Relaxed surfaces of MgZn2Cl6 (C2/c)

Miller indices refer to the conventional cell with roughly a = 12.2 Å, b = 11.0 Å, c = 6.4 Å, beta = 100.0°. A slab's termination, or an adsorbate's site, needn't be the most stable one. Unless it was free, the lattice is the bulk crystal's, which may come from another functional.

A (110) slab (24 Cl, 4 Mg and 8 Zn atoms), relaxed in r2SCAN+rVV10:
36
Lattice="6.4219 0 0 1.0438 7.9939 0 0 0 29.665" pbc="T T F"
Cl 1.347 0.746 6.965
Cl 0.939 4.591 7.266
Mg 1.397 6.825 8.047
Zn 1.563 2.611 8.289
Cl 5.661 7.642 8.424
Cl 3.712 3.129 8.856
Zn 4.763 1.39 9.882
Cl 2.698 6.596 9.975
Cl 0.482 2.093 10.236
Cl 5.85 5.385 11.178
Cl 3.777 0.802 11.82
Zn 1.547 5.87 11.768
Cl 2.644 4.06 12.548
Zn 4.77 4.64 13.028
Cl 1.573 7.59 13.31
Cl 5.897 2.913 13.893
Mg 4.815 0.75 13.994
Cl 4.757 6.444 14.504
Cl 2.709 1.55 15.161
Mg 2.651 7.244 15.671
Cl 1.569 5.081 15.772
Cl 5.892 0.404 16.355
Zn 2.696 3.354 16.637
Cl 4.821 3.934 17.117
Cl 3.689 7.192 17.845
Zn 5.918 2.124 17.897
Cl 1.616 2.609 18.487
Cl 6.984 5.901 19.429
Cl 4.768 1.398 19.69
Zn 2.703 6.604 19.783
Cl 3.754 4.865 20.809
Cl 1.805 0.352 21.241
Zn 5.903 5.383 21.376
Mg 6.069 1.169 21.618
Cl 6.526 3.403 22.399
Cl 6.119 7.248 22.7

A (111) slab (36 Cl, 6 Mg and 12 Zn atoms), relaxed in r2SCAN+rVV10:
54
Lattice="8.0618 0 0 -1.5764 10.8238 0 0 0 27.6165" pbc="T T F"
Cl 4.215 2.103 7.16
Cl 2.403 5.141 7.45
Cl 5.245 10.523 7.407
Cl -0.647 7.951 7.779
Zn 4.201 4.004 8.299
Zn 5.064 0.477 8.549
Mg -0.706 10.236 8.596
Cl 6.252 4.724 8.784
Cl 1.702 10 8.971
Cl 0.889 1.86 9.054
Cl 4.082 7.605 9.29
Zn 2.427 6.14 9.462
Mg 6.371 6.993 9.683
Cl 5.7 1.375 10.574
Cl 3.291 4.137 10.592
Cl 0.67 6.702 10.722
Cl 6.607 9.417 10.781
Zn 1.642 2.531 11.029
Zn 4.864 10.493 11.854
Cl 5.84 6.222 12.15
Cl 2.498 0.855 12.254
Cl 0.028 3.612 12.319
Cl 3.24 8.967 12.28
Mg 0.18 6.077 13.134
Zn 4.111 7.178 13.347
Cl 2.497 5.65 13.713
Cl 7.34 0.351 13.797
Cl 0.063 8.371 13.819
Cl 4.907 3.073 13.903
Zn 3.293 1.545 14.269
Mg 7.224 2.645 14.482
Cl -0.686 5.11 15.298
Cl 2.587 10.579 15.337
Cl 4.906 7.867 15.362
Cl 1.563 2.5 15.466
Zn 0.963 9.053 15.763
Zn 5.761 6.191 16.588
Cl -0.78 10.129 16.835
Cl 6.733 2.02 16.894
Cl 4.112 4.586 17.025
Cl 1.703 7.348 17.042
Mg 1.032 1.729 17.934
Zn 4.977 2.582 18.155
Cl 3.322 1.117 18.326
Cl 6.514 6.863 18.563
Cl 4.125 9.546 18.646
Cl 1.151 3.998 18.833
Mg 6.533 9.311 19.021
Zn 2.339 8.246 19.068
Zn 3.203 4.719 19.317
Cl -0.012 0.772 19.837
Cl 5.001 3.581 20.167
Cl 0.582 9.023 20.21
Cl 3.189 6.62 20.457

A (201) slab (36 Cl, 6 Mg and 12 Zn atoms), relaxed in r2SCAN+rVV10:
54
Lattice="10.8616 0 0 -5.4308 9.4945 0 0 0 27.7277" pbc="T T F"
Cl 0.998 1.043 8.128
Cl 8.29 1.992 8.072
Cl 4.858 1.432 8.514
Zn -0.563 2.513 8.841
Cl 0.422 4.557 8.993
Cl 4.535 4.806 9.121
Mg 6.362 3.154 9.156
Cl 7.856 5.051 9.539
Zn -4.449 8.997 9.741
Cl 4.391 8.305 10.211
Cl -2.524 8.259 10.357
Cl 0.816 8.359 10.507
Mg 4.549 0.58 10.739
Zn -1.093 4.81 10.665
Zn 4.408 6.081 10.946
Cl 2.729 2.264 11.239
Cl -0.914 2.439 11.287
Cl 6.337 2.322 11.459
Cl 2.597 5.758 12.24
Cl 6.204 5.943 12.372
Zn 1.008 2.06 12.637
Cl -0.891 5.963 12.559
Mg 1.136 7.645 12.728
Zn 6.288 3.855 13.195
Cl -4.477 9.365 13.244
Cl -0.841 9.322 13.3
Cl 2.71 9.347 13.401
Cl 8.152 3.382 14.327
Cl 0.841 3.408 14.427
Cl 4.477 3.364 14.483
Zn 4.573 8.874 14.533
Mg -1.136 5.085 14.999
Zn 4.423 1.176 15.091
Cl 0.891 6.767 15.168
Cl 4.658 6.787 15.356
Cl -2.597 6.971 15.488
Cl 9.956 0.914 16.269
Cl 6.345 0.796 16.441
Cl 2.702 0.971 16.489
Zn 6.454 6.649 16.781
Mg 0.882 2.655 16.989
Zn 1.093 7.92 17.062
Cl -0.816 4.37 17.22
Cl 2.524 4.47 17.371
Cl 6.47 4.425 17.517
Zn 4.449 3.733 17.986
Cl 3.005 7.679 18.189
Mg 9.93 0.081 18.571
Cl 6.327 7.923 18.607
Cl -0.422 8.173 18.735
Zn 5.994 0.723 18.887
Cl 0.573 1.804 19.214
Cl 4.433 2.192 19.599
Cl 8.003 1.243 19.656

A (100) slab (24 Cl, 4 Mg and 8 Zn atoms), relaxed in r2SCAN+rVV10:
36
Lattice="6.4219 0 0 0 10.8616 0 0 0 26.0518" pbc="T T F"
Cl 2.774 7.692 8.311
Cl 2.825 0.75 8.435
Cl 5.788 9.711 8.447
Cl 5.973 6.11 8.581
Cl 2.82 4.146 8.682
Cl 6.079 2.405 8.753
Mg 1.653 9.644 8.798
Zn 5.02 4.181 9.339
Zn 1.67 5.955 9.315
Zn 2.664 1.244 10.621
Zn 5.586 9.942 10.704
Cl 1.492 9.987 11.217
Cl 4.689 8.05 11.478
Cl 4.686 0.914 11.614
Cl 1.568 6.217 11.619
Cl 4.765 4.558 11.689
Cl 1.505 2.719 11.776
Mg 5.824 6.478 12.949
Mg 2.686 4.384 13.103
Cl 0.582 8.142 14.276
Cl 0.519 4.645 14.432
Cl 3.744 6.304 14.362
Cl 3.823 9.947 14.438
Cl 3.82 2.812 14.574
Cl 0.595 0.875 14.835
Zn 2.923 0.92 15.348
Zn 5.846 9.617 15.431
Zn 0.418 4.906 16.737
Zn 3.489 6.68 16.713
Mg 0.434 1.217 17.254
Cl 2.431 8.457 17.299
Cl 5.689 6.716 17.37
Cl 2.537 4.752 17.471
Cl 2.722 1.151 17.605
Cl 5.685 10.111 17.617
Cl 5.736 3.169 17.741
